Relaxed structures from a DFT study of a Si dangling bond (backed by three Si) near the interface of Al2O3 on Si(001)

They can include metastable forms and reference structures, such as a clean host or a free molecule. Learned potentials proposed many of the starting structures, and made any amorphous part.

A reaction's end (Al54FH4O93Si104, net moment 1 μB), relaxed in r2SCAN:
256
Lattice="10.8885 0 0 0 10.8885 0 0.0498 0.3116 31.9149" pbc="T T T"
O 1.447 4.228 0.045
O 4.033 7.086 0.114
Si 0.234 5.283 0.528
Si 5.097 5.906 0.534
Si 5.985 10.434 0.496
Si 8.372 2.577 0.554
Si 7.704 8.752 0.641
Si 10.702 0.438 0.684
Si 2.56 3.174 0.698
Si 3.037 8.246 0.718
Si 6.861 1.333 1.837
Si 1.38 6.949 1.808
Si 6.802 6.953 1.845
Si 9.562 4.16 1.883
Si 9.495 9.676 1.859
Si 1.433 1.539 1.967
Si 4.1 4.328 1.985
Si 4.302 9.675 2.003
Si 2.837 0.146 3.244
Si 5.512 2.831 3.155
Si 8.204 5.579 3.173
Si 0.03 8.302 3.17
Si 8.196 0.112 3.333
Si 10.892 2.845 3.325
Si 2.703 5.648 3.312
Si 5.54 8.264 3.37
Si 6.853 4.204 4.55
Si 4.155 1.529 4.604
Si 1.379 4.237 4.647
Si 9.556 6.949 4.566
Si 1.412 9.661 4.554
Si 9.56 1.48 4.673
Si 4.105 6.947 4.671
Si 6.878 9.631 4.71
Si 0.066 0.113 5.965
Si 5.488 0.148 5.993
Si 2.768 2.866 5.971
Si 8.191 2.872 5.978
Si 0.018 5.603 5.976
Si 5.489 5.551 5.952
Si 2.747 8.325 5.981
Si 8.243 8.273 6.018
Si 1.409 1.488 7.333
Si 4.131 4.217 7.329
Si 9.557 4.23 7.34
Si 6.844 6.91 7.34
Si 1.397 6.955 7.344
Si 4.11 9.672 7.346
Si 9.605 9.657 7.346
Si 6.849 1.508 7.358
Si 2.752 0.129 8.712
Si 8.234 0.134 8.695
Si 0.032 2.85 8.689
Si 5.477 2.873 8.701
Si 2.776 5.581 8.685
Si 8.206 5.575 8.716
Si 0.055 8.313 8.716
Si 5.481 8.294 8.689
Si 4.119 1.499 10.04
Si 1.401 4.219 10.034
Si 6.865 9.655 10.043
Si 9.57 1.494 10.092
Si 6.847 4.215 10.073
Si 4.134 6.928 10.072
Si 9.565 6.968 10.055
Si 1.394 9.663 10.099
Si 5.519 0.165 11.37
Si 2.743 2.836 11.39
Si 8.176 2.843 11.447
Si 0.042 5.6 11.375
Si 5.534 5.598 11.447
Si 2.76 8.28 11.428
Si 8.209 8.307 11.443
Si 0.027 0.126 11.48
Si 4.159 4.164 12.7
Si 9.538 4.278 12.716
Si 4.181 9.674 12.68
Si 1.402 1.507 12.815
Si 6.828 1.468 12.844
Si 1.378 6.92 12.789
Si 6.901 6.952 12.861
Si 9.518 9.667 12.859
Si 2.819 5.505 14.016
Si 10.84 2.928 14.066
Si 5.526 8.408 14.11
Si 2.851 10.978 14.068
Si 5.445 2.847 14.174
Si 8.269 5.557 14.237
Si 10.873 8.261 14.176
Si 8.147 11.02 14.287
Si 4.145 6.96 15.268
Si 1.439 4.178 15.374
Si 1.431 9.662 15.378
Si 9.494 1.645 15.531
Si 6.821 4.181 15.545
Si 4.095 1.458 15.568
Si 9.593 6.928 15.697
Si 6.761 9.668 15.73
Si 0.455 0.593 16.427
Si 2.155 2.271 16.581
Si 2.668 8.127 16.626
Si 5.679 5.889 16.654
Si 0.515 5.792 16.768
Si 7.966 8.084 17.041
Si 5.585 0.417 17.107
Si 7.948 2.716 17.053
O 1.569 7.005 17.173
O 6.845 6.886 17.303
O 6.959 1.37 17.52
H 4.881 5.346 17.77
O 3.596 8.71 17.8
H 0.141 0.303 17.855
O 2.198 2.344 18.244
O 0.427 5.024 18.213
O 8.513 8.738 18.408
O 8.282 3.34 18.481
O 5.184 0.364 18.744
Al 1.614 0.842 19.293
Al 1.066 3.617 19.256
O 1.507 10.017 19.282
Al 7.02 0.877 19.419
Al 3.74 8.259 19.459
O 8.782 0.602 19.609
O 2.509 4.663 19.591
O 5.443 7.614 19.596
O 0.343 2.043 19.686
O 5.431 4.69 19.829
Al 1.17 6.04 19.755
O 7.93 5.61 19.864
Al 8.649 9.627 19.943
Al 6.267 6.153 20.031
O 2.257 7.465 20.007
O 10.699 7.199 20.096
Al 7.629 3.773 20.153
O 6.582 2.287 20.325
O 6.908 10.155 20.326
Al 0.865 8.773 20.36
Al 4.435 11.082 20.432
O 2.891 1.038 20.52
Al 9.831 1.594 20.634
Al 3.913 4.419 20.575
O 0.289 4.671 20.584
Al 9.13 6.626 20.71
O 4.287 9.385 20.715
O 10.179 9.622 20.808
Al 6.032 8.697 20.985
O 8.089 8.102 21.096
O 9.073 3.128 21.167
O 4.14 3.027 21.63
O 6.112 6.619 21.784
O 5.231 0.721 21.936
O 10.619 0.924 22.048
O 3.415 5.489 22.002
Al 2.817 1.902 22.066
Al 5.855 2.492 22.073
O 6.934 4.052 22.059
O 1.387 9.204 22.116
Al 10.446 4.429 22.152
O 9.092 5.684 22.239
O 1.53 3.112 22.38
Al 10.65 10.027 22.522
Al 4.66 6.459 22.754
O 6.227 9.13 22.75
O 7.373 1.662 22.914
Al 8.215 8.438 22.9
Al 6.677 10.923 22.919
Al 8.332 3.112 22.978
Al 2.182 4.64 22.979
O 0.728 5.6 23.063
Al 7.231 5.569 23.105
O 10.006 8.296 23.184
O 2.182 0.888 23.339
O 3.99 7.955 23.268
O 8.364 10.212 23.258
Al 2.436 8.762 23.416
Al 0.433 1.8 23.517
O 10.077 3.163 23.451
O 5.297 2.723 23.971
O 5.495 5.561 23.987
Al 10.912 6.985 23.957
O 7.663 7.14 23.967
O 10.763 10.811 24.25
O 7.958 4.341 24.314
Al 4.99 9.17 24.284
O 3 4.123 24.431
O 5.747 10.82 24.512
O 1.473 7.835 24.582
Al 4.76 4.198 24.713
O 3.215 9.756 24.723
Al 9.146 10.48 24.845
Al 2.156 0.437 25.093
Al 5.082 1.415 25.095
O 1.046 2.051 25.301
O 10.256 6.155 25.366
Al 8.875 5.057 25.6
O 3.454 1.57 25.706
Al 7.407 7.671 25.658
O 5.716 8.279 25.651
O 8.56 9.043 25.706
Al 2.319 3.157 25.857
O 8.574 0.611 26.189
Al 2.008 8.431 26.207
O 1.447 10.214 26.439
O 4.498 4.337 26.491
O 7.721 6.086 26.453
O 5.883 2.014 26.566
O 1.85 4.907 26.554
O 9.877 4.217 26.816
O 3.477 7.427 26.761
Al 0.281 5.743 26.927
Al 3.392 5.694 27.066
Al 7.363 1.366 27.174
O 0.81 7.516 27.194
Al 5.191 8.099 27.421
Al 8.236 9.742 27.374
O 2.738 2.886 27.738
Al 4.732 2.857 27.682
O 7.257 8.278 27.678
Al 0.416 10.852 27.742
Al 9.68 2.968 27.993
O 9.946 9.714 27.965
O 7.968 2.641 28.178
Al 7.622 6.583 28.182
O 7.048 10.879 28.206
O 10.63 1.514 28.33
O 5.662 6.536 28.273
O 4.68 9.415 28.378
O 9.453 6.864 28.515
Al 10.647 8.123 28.497
O 0.523 5.215 28.691
O 4.433 1.344 28.776
O 3.323 5.269 28.849
Al 2.704 1.532 28.95
Al 1.913 4.184 28.877
O 1.802 10.929 28.936
O 5.609 3.765 28.961
Al 5.453 10.741 29.116
O 7.964 5.218 29.305
Al 5.008 5.389 29.419
Al 7.293 3.627 29.533
Al 9.817 5.398 29.621
O 9.905 3.502 29.684
O 1.649 2.683 29.899
O 0.575 8.566 29.899
Al 10.851 2.064 30.179
H 8.493 0.333 30.342
Al 1.405 9.933 30.379
O 5.702 10.902 30.837
O 0.403 0.427 31.038
O 5.519 5.537 31.042
F 8.126 8.639 31.032
O 7.542 3.152 31.159
O 10.293 6.001 31.172
H 3.427 2.86 31.535
O 2.626 9.614 31.507
O 9.81 2.003 31.906

A reaction's end (Al54FH4O93Si104, net moment 1 μB), relaxed in r2SCAN:
256
Lattice="10.8885 0 0 0 10.8885 0 0.0498 0.3116 31.9149" pbc="T T T"
O 1.42 4.2 0.06
O 4.028 7.019 0.134
Si 0.218 5.269 0.541
Si 5.986 10.404 0.485
Si 8.353 2.552 0.551
Si 5.109 5.858 0.553
Si 10.687 0.438 0.707
Si 2.532 3.148 0.727
Si 3.018 8.182 0.694
Si 7.682 8.733 0.73
Si 6.848 1.306 1.839
Si 1.363 6.924 1.829
Si 9.537 4.142 1.883
Si 6.777 6.924 1.877
Si 9.481 9.667 1.884
Si 1.397 1.537 2.011
Si 4.088 4.298 2
Si 4.265 9.655 1.963
Si 2.818 0.121 3.244
Si 5.502 2.802 3.163
Si 8.186 5.557 3.189
Si 0.015 8.289 3.185
Si 8.193 0.113 3.348
Si 2.695 5.628 3.327
Si 10.863 2.849 3.352
Si 5.494 8.251 3.364
Si 4.138 1.504 4.608
Si 6.833 4.185 4.563
Si 9.54 6.933 4.576
Si 1.394 9.648 4.567
Si 9.536 1.483 4.701
Si 1.363 4.229 4.664
Si 4.077 6.941 4.69
Si 6.854 9.617 4.695
Si 0.048 0.106 5.975
Si 5.474 0.129 5.998
Si 2.753 2.848 5.975
Si 8.169 2.867 6.003
Si 5.47 5.541 5.958
Si 10.891 5.595 5.993
Si 2.721 8.314 6.001
Si 8.218 8.262 6.015
Si 1.394 1.476 7.343
Si 4.113 4.204 7.334
Si 6.828 6.9 7.346
Si 9.582 9.646 7.348
Si 6.827 1.494 7.37
Si 9.54 4.224 7.356
Si 1.375 6.946 7.363
Si 4.095 9.66 7.355
Si 2.739 0.119 8.721
Si 8.217 0.122 8.703
Si 0.017 2.84 8.698
Si 5.458 2.862 8.71
Si 2.76 5.569 8.694
Si 8.19 5.57 8.728
Si 0.031 8.307 8.726
Si 5.466 8.282 8.698
Si 1.386 4.209 10.044
Si 4.103 1.49 10.05
Si 9.556 1.483 10.099
Si 6.831 4.205 10.081
Si 4.119 6.916 10.079
Si 9.547 6.961 10.068
Si 6.849 9.644 10.051
Si 1.378 9.655 10.106
Si 5.506 0.156 11.377
Si 2.728 2.827 11.4
Si 0.028 5.593 11.383
Si 2.745 8.271 11.432
Si 10.902 0.118 11.489
Si 8.162 2.834 11.453
Si 5.52 5.589 11.455
Si 8.193 8.299 11.454
Si 4.146 4.154 12.707
Si 9.525 4.269 12.723
Si 4.167 9.664 12.686
Si 1.389 1.498 12.824
Si 1.365 6.911 12.797
Si 6.817 1.459 12.851
Si 6.887 6.943 12.87
Si 9.505 9.659 12.867
Si 2.808 5.498 14.023
Si 10.829 2.921 14.073
Si 5.512 8.401 14.117
Si 2.84 10.968 14.075
Si 5.435 2.838 14.179
Si 8.258 5.55 14.244
Si 10.862 8.254 14.184
Si 8.137 11.013 14.294
Si 4.132 6.952 15.275
Si 1.429 4.172 15.381
Si 1.419 9.654 15.387
Si 9.486 1.638 15.538
Si 4.088 1.448 15.573
Si 6.81 4.173 15.55
Si 9.582 6.92 15.705
Si 6.751 9.659 15.736
Si 0.447 0.587 16.435
Si 2.151 2.264 16.585
Si 2.658 8.12 16.633
Si 5.669 5.881 16.659
Si 0.506 5.786 16.776
Si 7.956 8.076 17.048
Si 5.581 0.411 17.112
Si 7.943 2.712 17.055
O 1.561 6.998 17.189
O 6.836 6.875 17.313
O 6.955 1.366 17.526
H 4.867 5.341 17.774
O 3.591 8.708 17.802
H 0.134 0.3 17.864
O 2.205 2.34 18.248
O 0.42 5.017 18.221
O 8.502 8.735 18.415
O 8.281 3.338 18.482
O 5.186 0.356 18.752
Al 1.616 0.841 19.294
Al 1.077 3.617 19.256
O 1.513 10.016 19.285
Al 7.021 0.875 19.423
Al 3.744 8.262 19.461
O 8.784 0.601 19.611
O 2.522 4.667 19.576
O 5.448 7.62 19.59
O 0.346 2.046 19.683
O 5.444 4.691 19.828
Al 1.179 6.042 19.751
O 7.938 5.613 19.861
Al 8.651 9.627 19.947
Al 6.275 6.159 20.016
O 2.264 7.466 20.014
O 10.706 7.197 20.094
Al 7.633 3.775 20.152
O 6.588 2.288 20.327
O 6.911 10.158 20.343
Al 0.87 8.772 20.363
Al 4.436 11.078 20.436
O 2.893 1.036 20.521
Al 9.836 1.598 20.632
Al 3.921 4.421 20.566
O 0.317 4.672 20.597
Al 9.137 6.628 20.707
O 4.291 9.381 20.724
O 10.183 9.619 20.808
Al 6.036 8.689 20.99
O 8.097 8.102 21.098
O 9.081 3.132 21.166
O 4.144 3.029 21.622
O 6.116 6.628 21.772
O 5.233 0.725 21.936
O 10.634 0.927 22.039
O 3.421 5.49 21.997
Al 2.824 1.903 22.064
Al 5.859 2.498 22.07
O 6.942 4.056 22.058
O 1.389 9.206 22.12
Al 10.454 4.43 22.155
O 9.101 5.684 22.235
O 1.539 3.109 22.39
Al 10.647 10.032 22.521
Al 4.667 6.46 22.745
O 6.237 9.129 22.756
O 7.379 1.667 22.913
Al 8.229 8.442 22.899
Al 6.687 10.925 22.9
Al 8.34 3.115 22.978
Al 2.188 4.643 22.976
O 0.732 5.599 23.08
Al 7.243 5.571 23.098
O 10.015 8.298 23.194
O 8.383 10.223 23.217
O 2.194 0.882 23.337
O 3.999 7.955 23.265
Al 2.449 8.767 23.41
Al 0.437 1.792 23.52
O 10.085 3.159 23.453
O 5.306 2.737 23.958
O 5.507 5.568 23.979
Al 0.04 6.994 23.966
O 7.673 7.139 23.958
O 10.752 10.83 24.246
O 7.978 4.35 24.314
Al 5.007 9.174 24.278
O 3.009 4.136 24.43
O 5.766 10.827 24.505
O 1.489 7.846 24.59
Al 4.771 4.208 24.708
O 3.238 9.754 24.722
Al 9.127 10.516 24.824
Al 2.197 0.45 25.086
Al 5.111 1.428 25.083
O 1.066 2.05 25.306
O 10.271 6.186 25.392
Al 8.893 5.067 25.601
Al 7.402 7.674 25.64
O 3.482 1.584 25.695
O 5.717 8.277 25.651
O 8.492 9.089 25.665
Al 2.334 3.167 25.852
O 8.578 0.672 26.152
Al 2.054 8.456 26.197
O 7.726 6.093 26.442
O 1.492 10.236 26.421
O 5.898 2.049 26.55
O 4.508 4.351 26.485
O 1.862 4.92 26.559
O 9.894 4.23 26.823
O 3.5 7.434 26.762
Al 0.299 5.757 26.942
Al 3.409 5.704 27.064
Al 7.375 1.399 27.159
O 0.872 7.543 27.234
Al 8.215 9.764 27.349
Al 5.205 8.105 27.423
O 2.749 2.89 27.723
Al 4.742 2.866 27.672
O 7.275 8.283 27.684
Al 0.421 10.89 27.681
O 9.971 9.724 27.783
Al 9.69 2.978 28.001
O 7.979 2.658 28.183
Al 7.627 6.582 28.169
O 7.038 10.9 28.162
O 10.632 1.519 28.339
O 5.676 6.541 28.278
Al 10.616 8.165 28.417
O 4.691 9.421 28.378
O 9.474 6.866 28.483
O 0.546 5.232 28.7
O 4.439 1.347 28.758
O 3.336 5.277 28.847
Al 2.709 1.529 28.931
Al 1.929 4.187 28.865
O 1.796 10.919 28.913
O 5.618 3.775 28.951
Al 5.469 10.751 29.109
O 7.983 5.232 29.304
Al 5.018 5.393 29.426
Al 7.298 3.641 29.535
Al 9.836 5.406 29.621
O 9.926 3.517 29.69
O 1.665 2.688 29.879
O 0.223 8.791 29.942
Al 10.868 2.08 30.197
H 9.805 9.447 30.271
F 8.949 9.946 30.332
Al 1.376 9.972 30.371
O 5.696 10.912 30.832
O 5.539 5.512 31.047
O 0.494 0.485 31.084
O 7.538 3.154 31.153
O 10.318 6.028 31.165
O 2.601 9.424 31.38
H 3.387 2.812 31.569
O 9.779 1.967 31.884

A reaction's end (Al54FH4O93Si104, net moment 1 μB), relaxed in r2SCAN:
256
Lattice="10.8885 0 0 0 10.8885 0 0.0498 0.3116 31.9149" pbc="T T T"
O 1.445 4.224 0.05
O 4.034 7.075 0.114
Si 7.934 9.113 0.175
Si 0.225 5.27 0.534
Si 5.11 5.909 0.532
Si 5.94 10.414 0.465
Si 8.363 2.554 0.551
Si 10.712 0.435 0.698
Si 2.565 3.175 0.703
Si 3.028 8.225 0.721
Si 6.846 1.308 1.828
Si 1.374 6.931 1.812
Si 9.552 4.141 1.883
Si 6.757 6.912 1.928
Si 9.492 9.661 1.86
Si 1.438 1.545 1.972
Si 4.109 4.328 1.992
Si 4.298 9.647 2.007
Si 2.837 0.137 3.24
Si 5.511 2.815 3.155
Si 8.202 5.556 3.192
Si 0.019 8.279 3.169
Si 8.192 0.099 3.323
Si 10.891 2.839 3.331
Si 2.705 5.64 3.317
Si 5.538 8.268 3.397
Si 1.402 9.651 4.547
Si 4.151 1.518 4.607
Si 6.844 4.181 4.565
Si 9.551 6.935 4.578
Si 9.553 1.467 4.67
Si 1.378 4.229 4.653
Si 4.095 6.938 4.687
Si 6.883 9.632 4.723
Si 0.06 0.104 5.964
Si 5.484 0.142 6.002
Si 2.764 2.855 5.975
Si 8.189 2.854 5.987
Si 5.485 5.54 5.959
Si 0.017 5.593 5.985
Si 2.733 8.319 5.987
Si 8.239 8.263 6.026
Si 1.402 1.478 7.335
Si 4.124 4.207 7.335
Si 9.552 4.219 7.345
Si 6.839 6.901 7.346
Si 4.102 9.665 7.349
Si 6.843 1.498 7.37
Si 1.39 6.947 7.354
Si 9.602 9.649 7.351
Si 2.745 0.122 8.717
Si 8.229 0.123 8.702
Si 0.026 2.84 8.694
Si 5.471 2.865 8.71
Si 2.77 5.573 8.692
Si 8.201 5.565 8.721
Si 0.048 8.306 8.724
Si 5.473 8.285 8.693
Si 4.111 1.491 10.046
Si 1.394 4.21 10.039
Si 6.857 9.645 10.048
Si 9.564 1.485 10.098
Si 6.841 4.208 10.081
Si 4.127 6.92 10.078
Si 9.558 6.959 10.061
Si 1.388 9.656 10.105
Si 5.512 0.156 11.375
Si 2.735 2.829 11.396
Si 0.035 5.592 11.381
Si 2.753 8.273 11.434
Si 8.201 8.298 11.448
Si 0.02 0.119 11.487
Si 8.169 2.835 11.453
Si 5.527 5.591 11.453
Si 4.151 4.156 12.705
Si 9.531 4.27 12.722
Si 4.173 9.667 12.686
Si 1.394 1.5 12.821
Si 6.82 1.46 12.85
Si 1.37 6.912 12.795
Si 6.893 6.945 12.868
Si 9.509 9.66 12.864
Si 2.811 5.498 14.022
Si 10.832 2.92 14.072
Si 5.517 8.401 14.117
Si 2.843 10.97 14.074
Si 5.436 2.839 14.179
Si 8.261 5.55 14.242
Si 10.864 8.254 14.181
Si 8.138 11.013 14.292
Si 4.135 6.953 15.274
Si 1.43 4.171 15.38
Si 1.421 9.655 15.382
Si 9.484 1.639 15.538
Si 6.812 4.174 15.549
Si 4.085 1.451 15.574
Si 9.583 6.922 15.702
Si 6.751 9.661 15.736
Si 0.444 0.585 16.433
Si 2.145 2.264 16.588
Si 2.657 8.12 16.631
Si 5.67 5.882 16.659
Si 0.504 5.786 16.773
Si 7.956 8.078 17.047
Si 5.574 0.411 17.113
Si 7.937 2.71 17.059
O 1.559 6.998 17.178
O 6.836 6.878 17.307
O 6.948 1.365 17.526
H 4.872 5.337 17.774
O 3.584 8.706 17.804
H 0.13 0.294 17.86
O 0.414 5.019 18.217
O 2.189 2.338 18.25
O 8.502 8.733 18.414
O 8.27 3.337 18.486
O 5.172 0.359 18.75
Al 1.602 0.838 19.3
Al 1.055 3.614 19.261
O 1.495 10.013 19.287
Al 7.008 0.872 19.426
Al 3.729 8.256 19.464
O 8.77 0.598 19.614
O 2.498 4.66 19.592
O 5.432 7.612 19.597
O 0.33 2.039 19.689
O 5.42 4.688 19.832
Al 1.158 6.037 19.76
O 7.918 5.608 19.869
Al 8.637 9.624 19.948
Al 6.255 6.152 20.033
O 2.246 7.462 20.012
O 10.687 7.196 20.102
Al 7.617 3.771 20.158
O 6.57 2.284 20.328
O 6.896 10.151 20.332
Al 0.853 8.77 20.367
Al 4.423 11.076 20.439
O 2.878 1.033 20.526
Al 9.819 1.592 20.639
Al 3.902 4.417 20.577
O 0.28 4.668 20.589
Al 9.117 6.624 20.715
O 4.275 9.38 20.721
O 10.166 9.618 20.814
Al 6.02 8.691 20.991
O 8.077 8.1 21.102
O 9.062 3.125 21.171
O 4.127 3.023 21.63
O 6.098 6.622 21.785
O 5.219 0.719 21.94
O 3.404 5.487 22.004
O 10.608 0.922 22.052
Al 2.805 1.899 22.072
Al 5.842 2.49 22.076
O 6.922 4.051 22.062
O 1.375 9.201 22.122
Al 10.433 4.426 22.157
O 9.079 5.681 22.243
O 1.518 3.107 22.384
Al 10.637 10.025 22.528
Al 4.646 6.459 22.757
O 6.216 9.127 22.756
O 7.361 1.661 22.917
Al 8.203 8.438 22.905
Al 6.666 10.921 22.924
Al 8.32 3.11 22.983
Al 2.17 4.637 22.979
O 0.716 5.598 23.067
Al 7.219 5.567 23.109
O 9.993 8.294 23.191
O 2.172 0.884 23.346
O 3.978 7.954 23.275
O 8.352 10.211 23.263
Al 2.425 8.762 23.422
Al 0.42 1.796 23.522
O 10.064 3.16 23.456
O 5.282 2.723 23.968
O 5.484 5.561 23.988
Al 10.901 6.983 23.961
O 7.651 7.139 23.971
O 7.946 4.339 24.32
Al 4.978 9.169 24.292
O 10.747 10.81 24.254
O 2.988 4.12 24.429
O 5.735 10.82 24.517
O 1.461 7.835 24.588
Al 4.748 4.197 24.713
O 3.204 9.755 24.731
Al 9.131 10.484 24.854
Al 2.148 0.439 25.101
Al 5.072 1.418 25.096
O 1.034 2.051 25.304
O 10.243 6.152 25.369
Al 8.864 5.052 25.606
O 3.445 1.574 25.713
Al 7.394 7.671 25.66
O 5.705 8.276 25.659
O 8.533 9.051 25.716
Al 2.303 3.162 25.859
O 8.568 0.625 26.192
Al 1.995 8.432 26.212
O 1.435 10.215 26.443
O 4.484 4.341 26.491
O 1.839 4.918 26.542
O 7.713 6.089 26.457
O 5.879 2.031 26.557
O 9.865 4.214 26.824
O 3.464 7.428 26.767
Al 0.275 5.741 26.924
Al 3.378 5.696 27.069
Al 7.351 1.371 27.174
O 0.794 7.516 27.197
Al 5.176 8.097 27.427
Al 8.215 9.745 27.389
O 2.709 2.897 27.735
Al 4.718 2.862 27.672
O 7.243 8.278 27.702
Al 0.402 10.849 27.749
Al 9.671 2.962 28.003
O 9.933 9.711 27.956
O 7.959 2.637 28.187
Al 7.609 6.578 28.185
O 7.015 10.883 28.194
O 10.619 1.508 28.346
O 5.648 6.531 28.275
O 4.658 9.412 28.38
O 9.432 6.875 28.543
Al 10.633 8.127 28.499
O 4.41 1.351 28.743
O 0.513 5.219 28.69
Al 2.684 1.537 28.941
Al 1.899 4.185 28.89
O 3.31 5.27 28.854
O 1.793 10.926 28.937
O 5.594 3.762 28.962
Al 5.42 10.753 29.101
O 7.953 5.211 29.305
Al 4.997 5.385 29.422
Al 7.278 3.621 29.537
Al 9.808 5.393 29.625
O 9.904 3.501 29.692
O 1.643 2.684 29.906
O 0.555 8.575 29.904
Al 10.846 2.058 30.194
Al 1.4 9.934 30.386
F 8.556 10.3 30.815
O 5.574 10.936 30.832
O 5.529 5.537 31.041
O 0.434 0.438 31.058
O 7.534 3.144 31.16
O 10.287 5.994 31.177
H 3.43 2.863 31.538
H 7.96 8.065 31.479
O 2.616 9.59 31.513
O 9.801 1.984 31.906
